Relaxed structures from a DFT study of one Zn atom on free-standing graphene with a 21.8° tilt boundary of pentagons and heptagons

They can include metastable forms and reference structures, such as a clean host or a free molecule. Learned potentials proposed many of the starting structures, and made any amorphous part.

A slab (C96Zn), relaxed in r2SCAN+rVV10:
97
Lattice="13.051 0 0 0 19.346 0 0 0 14" pbc="T T F"
C 1.508 0 5.401
C 2.895 0 5.395
C 8.034 0 5.403
C 9.421 0 5.375
C 5.1 0.718 5.405
C 11.626 0.718 5.369
C 3.746 1.105 5.398
C 10.272 1.105 5.371
C 0.954 1.385 5.406
C 7.48 1.385 5.417
C 6.086 1.711 5.422
C 12.612 1.712 5.396
C 3.261 2.375 5.42
C 9.787 2.375 5.408
C 1.847 2.519 5.424
C 8.373 2.518 5.427
C 5.612 3.083 5.443
C 12.138 3.084 5.426
C 4.218 3.411 5.446
C 10.744 3.411 5.435
C 12.138 16.262 5.441
C 1.847 16.828 5.438
C 8.373 16.828 5.44
C 3.261 16.971 5.433
C 9.787 16.971 5.421
C 6.086 17.636 5.432
C 12.612 17.634 5.406
C 0.954 17.96 5.414
C 7.48 17.961 5.425
C 3.746 18.241 5.406
C 10.272 18.241 5.379
C 5.1 18.628 5.41
C 11.626 18.627 5.374
C 1.388 3.866 5.453
C 7.913 3.866 5.46
C 0.004 4.16 5.459
C 6.53 4.159 5.469
C 3.746 4.736 5.48
C 10.271 4.736 5.476
C 2.324 4.938 5.483
C 8.849 4.937 5.485
C 6.066 5.514 5.502
C 12.591 5.514 5.495
C 4.682 5.807 5.509
C 11.207 5.807 5.504
C 1.851 6.262 5.521
C 8.377 6.262 5.524
C 0.457 6.59 5.526
C 6.983 6.589 5.53
C 4.223 7.155 5.541
C 10.748 7.155 5.539
C 0.457 12.757 5.541
C 6.983 12.757 5.545
C 1.851 13.084 5.537
C 8.377 13.084 5.54
C 4.682 13.54 5.526
C 11.207 13.54 5.521
C 6.066 13.832 5.519
C 12.591 13.832 5.512
C 2.324 14.409 5.502
C 8.849 14.409 5.503
C 3.746 14.611 5.498
C 10.271 14.611 5.494
C 0.004 15.187 5.476
C 6.53 15.187 5.486
C 1.388 15.48 5.47
C 7.913 15.48 5.476
C 4.218 15.935 5.463
C 10.744 15.935 5.451
C 5.612 16.263 5.459
C 2.808 7.298 5.55
C 9.334 7.298 5.551
C 6.509 7.962 5.557
C 13.034 7.962 5.554
C 5.116 8.288 5.559
C 11.641 8.288 5.556
C 2.323 8.568 5.581
C 8.849 8.568 5.583
C 0.969 8.955 5.578
C 7.495 8.955 5.581
C 3.175 9.673 5.589
C 4.561 9.673 5.575
C 9.7 9.673 5.59
C 11.087 9.673 5.574
C 0.969 10.391 5.583
C 7.495 10.391 5.586
C 2.323 10.778 5.588
C 8.849 10.778 5.59
C 5.116 11.058 5.566
C 11.641 11.058 5.563
C 6.509 11.384 5.567
C 13.034 11.384 5.563
C 2.808 12.048 5.564
C 9.334 12.048 5.565
C 4.223 12.191 5.554
C 10.748 12.192 5.552
Zn 12.356 0.031 8.631

A slab (C96Zn), relaxed in r2SCAN+rVV10:
97
Lattice="13.051 0 0 0 19.346 0 0 0 14" pbc="T T F"
C 1.505 -0.001 5.379
C 2.891 -0.001 5.377
C 8.03 -0.001 5.381
C 9.417 -0.001 5.362
C 5.097 0.717 5.383
C 11.622 0.717 5.356
C 3.743 1.104 5.378
C 10.268 1.104 5.358
C 0.951 1.384 5.38
C 7.476 1.384 5.388
C 6.083 1.71 5.391
C 12.608 1.71 5.372
C 3.258 2.374 5.388
C 9.783 2.374 5.379
C 1.843 2.517 5.389
C 8.369 2.517 5.391
C 5.609 3.082 5.401
C 12.134 3.083 5.389
C 4.215 3.41 5.402
C 10.74 3.41 5.393
C 1.384 3.865 5.404
C 7.91 3.865 5.408
C 0.001 4.159 5.407
C 6.526 4.158 5.414
C 3.743 4.735 5.419
C 10.268 4.735 5.417
C 2.32 4.937 5.421
C 8.846 4.936 5.422
C 6.062 5.513 5.432
C 12.587 5.513 5.428
C 4.678 5.806 5.436
C 11.204 5.806 5.433
C 1.848 6.261 5.443
C 8.373 6.261 5.445
C 0.454 6.589 5.446
C 6.98 6.589 5.449
C 12.587 13.831 5.449
C 2.32 14.408 5.444
C 8.846 14.408 5.446
C 3.743 14.609 5.443
C 10.268 14.609 5.439
C 0.001 15.186 5.427
C 6.526 15.186 5.436
C 1.384 15.479 5.425
C 7.91 15.479 5.43
C 4.215 15.934 5.422
C 10.74 15.934 5.413
C 5.609 16.262 5.42
C 12.134 16.262 5.405
C 1.844 16.827 5.405
C 8.369 16.827 5.407
C 3.258 16.97 5.404
C 9.783 16.97 5.394
C 6.083 17.635 5.402
C 12.608 17.634 5.38
C 0.951 17.96 5.387
C 7.476 17.96 5.397
C 3.743 18.24 5.385
C 10.268 18.24 5.364
C 5.097 18.627 5.388
C 11.622 18.627 5.36
C 4.219 7.154 5.456
C 10.745 7.154 5.455
C 2.805 7.297 5.462
C 9.33 7.297 5.463
C 6.505 7.961 5.468
C 13.031 7.962 5.465
C 5.112 8.287 5.468
C 11.638 8.287 5.467
C 2.32 8.567 5.484
C 8.845 8.567 5.486
C 0.966 8.954 5.483
C 7.491 8.954 5.485
C 3.171 9.672 5.491
C 4.558 9.672 5.482
C 9.697 9.672 5.493
C 11.083 9.672 5.481
C 0.966 10.39 5.488
C 7.491 10.39 5.491
C 2.32 10.777 5.492
C 8.845 10.777 5.495
C 5.112 11.057 5.478
C 11.637 11.057 5.477
C 6.505 11.383 5.48
C 13.031 11.383 5.477
C 2.805 12.047 5.479
C 9.33 12.047 5.48
C 4.219 12.19 5.473
C 10.745 12.19 5.472
C 0.454 12.755 5.465
C 6.979 12.755 5.469
C 1.848 13.083 5.464
C 8.373 13.083 5.467
C 4.678 13.538 5.458
C 11.204 13.538 5.454
C 6.062 13.831 5.455
Zn 12.478 19.205 8.644

A slab (C96Zn), relaxed in r2SCAN+rVV10:
97
Lattice="13.051 0 0 0 19.346 0 0 0 14" pbc="T T F"
C 1.506 0 5.389
C 2.893 0 5.39
C 8.032 0 5.394
C 9.419 0 5.367
C 5.098 0.718 5.406
C 11.624 0.718 5.362
C 3.744 1.104 5.402
C 10.27 1.104 5.37
C 0.952 1.385 5.399
C 7.477 1.384 5.415
C 6.084 1.71 5.423
C 12.61 1.711 5.39
C 3.259 2.375 5.422
C 9.784 2.375 5.409
C 1.845 2.518 5.421
C 8.37 2.518 5.427
C 5.61 3.083 5.443
C 12.135 3.083 5.421
C 4.216 3.41 5.445
C 10.741 3.41 5.431
C 1.385 3.866 5.445
C 0.002 4.159 5.447
C 12.589 13.832 5.446
C 2.321 14.408 5.439
C 8.847 14.408 5.443
C 3.744 14.61 5.439
C 10.269 14.61 5.435
C 0.002 15.186 5.421
C 6.527 15.187 5.436
C 1.385 15.479 5.418
C 7.911 15.479 5.429
C 4.216 15.935 5.419
C 10.741 15.935 5.405
C 5.61 16.262 5.42
C 12.135 16.262 5.398
C 1.845 16.827 5.401
C 8.37 16.828 5.406
C 3.259 16.971 5.402
C 9.784 16.971 5.388
C 6.084 17.635 5.408
C 12.61 17.634 5.376
C 0.952 17.96 5.387
C 7.477 17.961 5.404
C 3.744 18.241 5.392
C 10.27 18.241 5.36
C 5.098 18.628 5.399
C 11.624 18.628 5.355
C 7.911 3.866 5.455
C 6.527 4.159 5.462
C 3.744 4.735 5.468
C 10.269 4.735 5.463
C 2.321 4.937 5.468
C 8.847 4.937 5.471
C 6.063 5.513 5.483
C 12.588 5.513 5.473
C 4.68 5.806 5.486
C 11.205 5.806 5.48
C 1.849 6.262 5.491
C 8.374 6.262 5.495
C 0.455 6.589 5.492
C 6.981 6.589 5.498
C 4.22 7.154 5.503
C 10.746 7.154 5.499
C 2.806 7.298 5.509
C 9.332 7.298 5.508
C 6.506 7.962 5.509
C 13.032 7.962 5.504
C 5.113 8.288 5.509
C 11.639 8.288 5.504
C 2.321 8.568 5.521
C 8.846 8.568 5.522
C 0.967 8.955 5.515
C 7.492 8.955 5.519
C 3.172 9.673 5.52
C 4.559 9.673 5.511
C 9.698 9.673 5.518
C 11.084 9.673 5.507
C 0.967 10.391 5.508
C 7.492 10.391 5.512
C 2.321 10.777 5.51
C 8.846 10.777 5.511
C 5.113 11.058 5.496
C 11.639 11.057 5.491
C 6.506 11.383 5.495
C 13.032 11.383 5.489
C 2.806 12.048 5.486
C 9.332 12.048 5.487
C 4.22 12.191 5.482
C 10.746 12.191 5.478
C 0.455 12.756 5.467
C 6.981 12.756 5.475
C 1.849 13.083 5.464
C 8.374 13.083 5.469
C 4.68 13.539 5.46
C 11.205 13.539 5.453
C 6.063 13.832 5.456
Zn 12.008 0.066 8.645

A slab (C96Zn), relaxed in r2SCAN+rVV10:
97
Lattice="13.051 0 0 0 19.346 0 0 0 14" pbc="T T F"
C 2.321 8.568 5.329
C 8.846 8.568 5.344
C 0.967 8.954 5.332
C 7.493 8.954 5.349
C 3.172 9.672 5.327
C 4.559 9.672 5.347
C 9.698 9.672 5.34
C 11.085 9.672 5.348
C 0.967 10.39 5.332
C 2.321 10.777 5.33
C 8.846 10.777 5.346
C 1.506 -0.001 5.446
C 8.032 -0.001 5.442
C 9.419 -0.001 5.435
C 11.624 0.718 5.42
C 10.27 1.104 5.427
C 0.952 1.385 5.429
C 7.478 1.384 5.441
C 12.61 1.711 5.416
C 3.259 2.375 5.447
C 9.785 2.374 5.423
C 1.845 2.518 5.43
C 8.37 2.518 5.428
C 5.61 3.083 5.435
C 12.136 3.083 5.409
C 4.216 3.41 5.431
C 10.742 3.41 5.41
C 1.386 3.866 5.409
C 7.911 3.866 5.416
C 0.002 4.159 5.401
C 6.528 4.159 5.417
C 3.744 4.735 5.406
C 10.269 4.735 5.397
C 2.322 4.937 5.398
C 8.847 4.937 5.399
C 6.063 5.513 5.397
C 12.589 5.513 5.384
C 4.68 5.806 5.391
C 11.205 5.806 5.382
C 1.849 6.262 5.373
C 8.375 6.262 5.381
C 0.456 6.589 5.368
C 6.981 6.589 5.38
C 4.22 7.154 5.368
C 10.746 7.154 5.366
C 2.806 7.298 5.355
C 9.332 7.297 5.362
C 6.507 7.962 5.364
C 13.032 7.962 5.351
C 5.113 8.288 5.36
C 11.639 8.288 5.355
C 7.493 10.39 5.35
C 5.113 11.057 5.361
C 11.639 11.057 5.356
C 6.507 11.383 5.365
C 13.032 11.383 5.352
C 2.806 12.047 5.355
C 9.332 12.047 5.364
C 4.22 12.191 5.368
C 10.746 12.191 5.368
C 0.456 12.756 5.369
C 6.981 12.756 5.381
C 1.849 13.083 5.373
C 8.375 13.083 5.383
C 4.68 13.539 5.391
C 11.205 13.539 5.384
C 6.063 13.832 5.398
C 12.589 13.832 5.386
C 2.322 14.408 5.398
C 8.847 14.408 5.401
C 3.744 14.61 5.405
C 10.269 14.61 5.4
C 0.002 15.186 5.402
C 6.528 15.186 5.417
C 1.386 15.479 5.41
C 7.911 15.479 5.418
C 4.216 15.935 5.43
C 10.742 15.935 5.413
C 5.61 16.262 5.435
C 12.136 16.262 5.411
C 1.845 16.827 5.43
C 8.37 16.827 5.43
C 3.259 16.97 5.447
C 9.785 16.97 5.426
C 12.61 17.634 5.417
C 0.952 17.96 5.429
C 7.478 17.961 5.442
C 10.27 18.241 5.43
C 11.624 18.627 5.422
C 2.893 -0.001 5.472
C 5.098 0.717 5.471
C 3.744 1.104 5.472
C 6.084 1.71 5.45
C 6.084 17.635 5.45
C 3.744 18.241 5.472
C 5.098 18.627 5.47
Zn 12.639 0.022 8.673

A slab (C96), relaxed in r2SCAN+rVV10:
96
Lattice="13.051 0 0 0 19.346 0 0 0 14" pbc="T T F"
C 1.508 0 6.996
C 2.895 0 6.995
C 8.034 0 6.996
C 9.421 0 6.994
C 5.1 0.718 7.007
C 11.626 0.718 7.006
C 3.747 1.104 7.012
C 10.272 1.104 7.012
C 0.954 1.385 7.016
C 7.48 1.385 7.017
C 6.086 1.71 7.021
C 12.612 1.71 7.021
C 3.261 2.375 7.031
C 9.787 2.375 7.031
C 1.847 2.518 7.032
C 8.373 2.518 7.032
C 5.612 3.083 7.038
C 12.138 3.083 7.038
C 4.218 3.411 7.042
C 10.744 3.411 7.042
C 1.388 3.866 7.044
C 7.913 3.866 7.044
C 0.004 4.159 7.045
C 6.53 4.159 7.045
C 3.746 4.736 7.048
C 10.271 4.736 7.049
C 2.324 4.937 7.049
C 8.849 4.937 7.049
C 6.065 5.514 7.047
C 12.591 5.514 7.047
C 4.682 5.807 7.046
C 11.208 5.807 7.047
C 1.851 6.262 7.046
C 8.377 6.262 7.046
C 0.458 6.59 7.042
C 6.983 6.59 7.042
C 4.223 7.155 7.038
C 10.748 7.155 7.038
C 2.808 7.298 7.038
C 9.334 7.298 7.038
C 6.509 7.963 7.028
C 13.034 7.963 7.028
C 5.115 8.288 7.023
C 11.641 8.288 7.023
C 2.323 8.569 7.021
C 8.848 8.569 7.021
C 0.969 8.955 7.015
C 7.495 8.955 7.015
C 3.175 9.673 7.005
C 4.561 9.673 7.004
C 9.7 9.673 7.005
C 11.087 9.673 7.004
C 0.969 10.391 6.993
C 7.495 10.391 6.993
C 2.323 10.777 6.988
C 8.848 10.777 6.987
C 5.115 11.058 6.984
C 11.641 11.058 6.983
C 6.509 11.383 6.979
C 13.034 11.383 6.979
C 2.808 12.048 6.969
C 9.334 12.048 6.968
C 4.223 12.191 6.968
C 10.748 12.191 6.968
C 0.458 12.756 6.962
C 6.983 12.756 6.962
C 1.851 13.084 6.958
C 8.377 13.084 6.958
C 4.682 13.539 6.956
C 11.208 13.539 6.956
C 6.065 13.832 6.955
C 12.591 13.832 6.955
C 2.324 14.409 6.951
C 8.849 14.409 6.951
C 3.746 14.61 6.951
C 10.271 14.61 6.951
C 0.004 15.187 6.953
C 6.53 15.187 6.953
C 1.388 15.48 6.953
C 7.913 15.48 6.953
C 4.218 15.935 6.954
C 10.744 15.935 6.953
C 5.612 16.263 6.958
C 12.138 16.263 6.957
C 1.847 16.828 6.962
C 8.373 16.828 6.962
C 3.261 16.971 6.962
C 9.787 16.971 6.961
C 6.086 17.636 6.972
C 12.612 17.636 6.972
C 0.954 17.961 6.976
C 7.48 17.961 6.976
C 3.747 18.242 6.979
C 10.272 18.242 6.978
C 5.101 18.628 6.985
C 11.626 18.628 6.984
